Relaxed structures: P6/mmm YGa2(0001) on Fm-3m TiC(100)

3 cells of YGa2(0001) on 5 of TiC(100), with [11-20] along [001]; the film is strained by +3.9% and +0.0% in the plane and −2.2% along its normal. The learned potential PET-MAD placed the film on the substrate, for up to three pairs of terminations. DFT then relaxed up to 6 Å on each side of the interface, with the rest of the substrate held and the rest of the film rigid, and the same atoms of each slab alone.

The interface (30 C, 18 Ga, 30 Ti and 9 Y atoms), relaxed in r2SCAN+rVV10:
87
Lattice="3.0589 3.0589 0 -9.1767 6.1178 0 0 0 36" pbc="T T F"
C -3.06 3.059 6.544
C -0.001 3.059 6.544
C 3.058 3.059 6.544
C -6.119 6.118 6.544
C -3.06 6.118 6.544
Ti -1.531 1.53 6.644
Ti 1.528 1.53 6.644
Ti -4.59 4.589 6.644
Ti -1.531 4.589 6.644
Ti -4.59 7.648 6.644
Ti -0.001 0.002 8.734
C -1.531 1.529 8.717
C 1.528 1.529 8.717
Ti -3.06 3.061 8.734
Ti -0.001 3.061 8.734
C -4.59 4.588 8.717
C -1.531 4.588 8.717
Ti -6.119 6.12 8.734
Ti -3.06 6.12 8.734
C -4.59 7.647 8.717
Ti -1.53 1.532 10.878
Ti 1.528 1.532 10.878
C -3.059 3.058 10.87
C 0 3.058 10.87
C 3.059 3.058 10.87
Ti -4.589 4.591 10.878
Ti -1.53 4.591 10.878
C -6.118 6.117 10.87
C -3.059 6.117 10.87
Ti -4.589 7.649 10.878
C -1.526 1.535 13.033
Ti -3.065 3.064 13.018
Ti 0.001 3.062 13.007
Ti -6.121 6.107 13.026
Ti -3.071 6.117 13.027
Ti -6.115 9.171 13.018
C -4.599 4.585 13.055
C -1.534 4.592 13.05
C -7.643 7.645 13.05
C -4.593 7.639 13.055
Ti -1.514 1.547 15.134
Ti -1.537 4.6 15.138
Ti -7.639 7.64 15.137
C -0.002 0.002 15.215
C -3.058 3.06 15.216
C 0.016 3.077 15.174
Ti -4.606 4.568 15.178
C -6.142 6.099 15.242
C -3.079 6.097 15.241
Ti -4.612 7.631 15.178
Ti -0.021 0.041 17.247
Ti -3.017 3.043 17.248
Ti 0.05 3.111 17.156
Ti -6.177 6.059 17.284
Ti -3.117 6.063 17.284
C -1.484 1.576 17.409
C 1.523 1.557 17.538
C -4.623 4.538 17.491
C -1.504 4.583 17.533
C -4.641 7.614 17.491
Y -0.647 2.413 19.749
Y -4.557 3.702 19.816
Y -5.464 7.678 19.815
Ga 1.857 3.193 21.651
Ga 0.14 4.911 21.679
Ga -6.24 5.32 21.725
Ga -3.855 5.993 21.726
Ga -2.201 4.223 21.816
Ga -8.012 6.973 21.837
Y -0.526 2.534 23.798
Y -4.565 3.569 23.804
Y -5.603 7.67 23.802
Ga 1.881 3.223 25.767
Ga -2.198 4.242 25.767
Ga 0.166 4.937 25.754
Ga -6.276 5.262 25.767
Ga -3.912 5.957 25.754
Ga -7.991 6.977 25.754
Y -0.506 2.549 27.77
Y -4.585 3.569 27.77
Y -5.604 7.647 27.77
Ga 1.876 3.22 29.524
Ga -2.203 4.24 29.524
Ga 0.164 4.932 29.523
Ga -6.282 5.26 29.524
Ga -3.915 5.952 29.523
Ga -7.993 6.971 29.523

The strained slab of P6/mmm YGa2(0001) alone (18 Ga and 9 Y atoms), relaxed in r2SCAN+rVV10:
27
Lattice="3.0589 3.0589 0 -9.1767 6.1178 0 0 0 23.04" pbc="T T F"
Y -0.531 2.533 6.827
Y -4.607 3.55 6.827
Y -5.628 7.63 6.826
Ga 0.143 4.914 8.545
Ga -3.935 5.933 8.54
Ga -8.014 6.953 8.543
Ga 1.859 3.205 8.587
Ga -2.22 4.225 8.591
Ga -6.298 5.244 8.589
Y -0.526 2.528 10.624
Y -4.606 3.548 10.624
Y -5.625 7.626 10.624
Ga 1.861 3.2 12.537
Ga -2.218 4.22 12.537
Ga 0.146 4.915 12.525
Ga -6.296 5.239 12.537
Ga -3.932 5.935 12.525
Ga -8.011 6.954 12.525
Y -0.526 2.527 14.541
Y -4.604 3.546 14.541
Y -5.624 7.625 14.541
Ga 1.856 3.198 16.294
Ga -2.223 4.218 16.294
Ga 0.144 4.91 16.294
Ga -6.301 5.237 16.294
Ga -3.935 5.929 16.294
Ga -8.013 6.949 16.294

The interface (30 C, 18 Ga, 30 Ti and 9 Y atoms), relaxed in r2SCAN+rVV10:
87
Lattice="3.0589 3.0589 0 -9.1767 6.1178 0 0 0 35.84" pbc="T T F"
C -3.06 3.059 6.51
C -0.001 3.059 6.51
C 3.058 3.059 6.51
C -6.119 6.118 6.51
C -3.06 6.118 6.51
Ti -1.531 1.53 6.61
Ti 1.528 1.53 6.61
Ti -4.59 4.589 6.61
Ti -1.531 4.589 6.61
Ti -4.59 7.648 6.61
Ti -0.001 0.002 8.7
C -1.531 1.529 8.683
C 1.528 1.529 8.683
Ti -3.06 3.061 8.7
Ti -0.001 3.061 8.7
C -4.59 4.588 8.683
C -1.531 4.588 8.683
Ti -6.119 6.12 8.7
Ti -3.06 6.12 8.7
C -4.59 7.647 8.683
Ti -1.53 1.532 10.844
Ti 1.528 1.532 10.844
C -3.059 3.058 10.836
C 0 3.058 10.836
C 3.059 3.058 10.836
Ti -4.589 4.591 10.844
Ti -1.53 4.591 10.844
C -6.118 6.117 10.836
C -3.059 6.117 10.836
Ti -4.589 7.649 10.844
Ti -0.007 0.006 12.987
C -1.535 1.535 13.025
C 1.524 1.534 13.013
Ti -3.054 3.055 12.997
Ti -0.006 3.064 12.997
C -4.585 4.585 13.013
C -1.525 4.584 13.025
Ti -6.118 6.118 12.972
Ti -3.053 6.113 12.987
C -4.589 7.648 12.986
Ti 1.528 1.529 15.113
Ti -4.588 4.588 15.112
C -6.118 6.117 15.115
Ti -4.589 7.647 15.098
C -0.005 0.003 15.183
Ti -1.524 1.521 15.163
C -3.066 3.066 15.213
C 0.006 3.052 15.213
Ti -1.537 4.596 15.163
C -3.055 6.114 15.184
Ti -6.118 6.117 17.14
Ti -3.101 6.161 17.25
C -4.589 7.646 17.241
Ti -6.076 9.132 17.25
Ti 0.014 3.041 17.264
Ti -3.074 3.076 17.265
C -1.526 1.525 17.386
C -4.624 4.624 17.426
C -1.535 4.592 17.386
C -7.613 7.61 17.42
Ga -1.793 1.787 19.426
Ga -1.276 4.332 19.428
Ga -5.128 5.131 19.444
Ga -7.115 7.102 19.438
Ga -0.186 0.171 20.256
Ga -2.884 5.948 20.277
Y 0.405 2.646 21.544
Y -3.452 3.45 21.536
Y -4.604 7.654 21.592
Ga -0.169 0.164 23.425
Ga -2.894 5.945 23.359
Ga -1.879 1.87 23.6
Ga -1.184 4.239 23.616
Ga -5.259 5.248 23.641
Ga -6.973 6.97 23.585
Y 0.511 2.541 25.518
Y -3.567 3.561 25.518
Y -4.587 7.639 25.518
Ga -0.164 0.156 27.542
Ga -1.879 1.87 27.538
Ga -1.184 4.234 27.542
Ga -5.262 5.254 27.542
Ga -2.898 5.948 27.538
Ga -6.977 6.968 27.538
Y 0.504 2.54 29.367
Y -3.575 3.56 29.367
Y -4.594 7.639 29.367

The strained slab of P6/mmm YGa2(0001) alone (18 Ga and 9 Y atoms), relaxed in r2SCAN+rVV10:
27
Lattice="3.0589 3.0589 0 -9.1767 6.1178 0 0 0 23.04" pbc="T T F"
Ga -1.87 1.861 6.848
Ga -1.183 4.231 6.849
Ga -5.262 5.25 6.849
Ga -2.89 5.939 6.845
Ga -0.164 0.152 6.851
Ga -6.968 6.959 6.85
Y 0.512 2.537 8.516
Y -3.567 3.556 8.516
Y -4.585 7.633 8.516
Ga -0.157 0.15 10.549
Ga -1.877 1.863 10.545
Ga -1.176 4.228 10.549
Ga -5.255 5.248 10.548
Ga -2.896 5.942 10.548
Ga -6.975 6.961 10.544
Y 0.513 2.536 12.451
Y -3.566 3.556 12.451
Y -4.585 7.635 12.451
Ga -0.162 0.151 14.475
Ga -1.877 1.865 14.471
Ga -1.182 4.23 14.475
Ga -5.261 5.249 14.475
Ga -2.897 5.944 14.471
Ga -6.975 6.963 14.471
Y 0.505 2.536 16.3
Y -3.573 3.555 16.3
Y -4.593 7.634 16.3
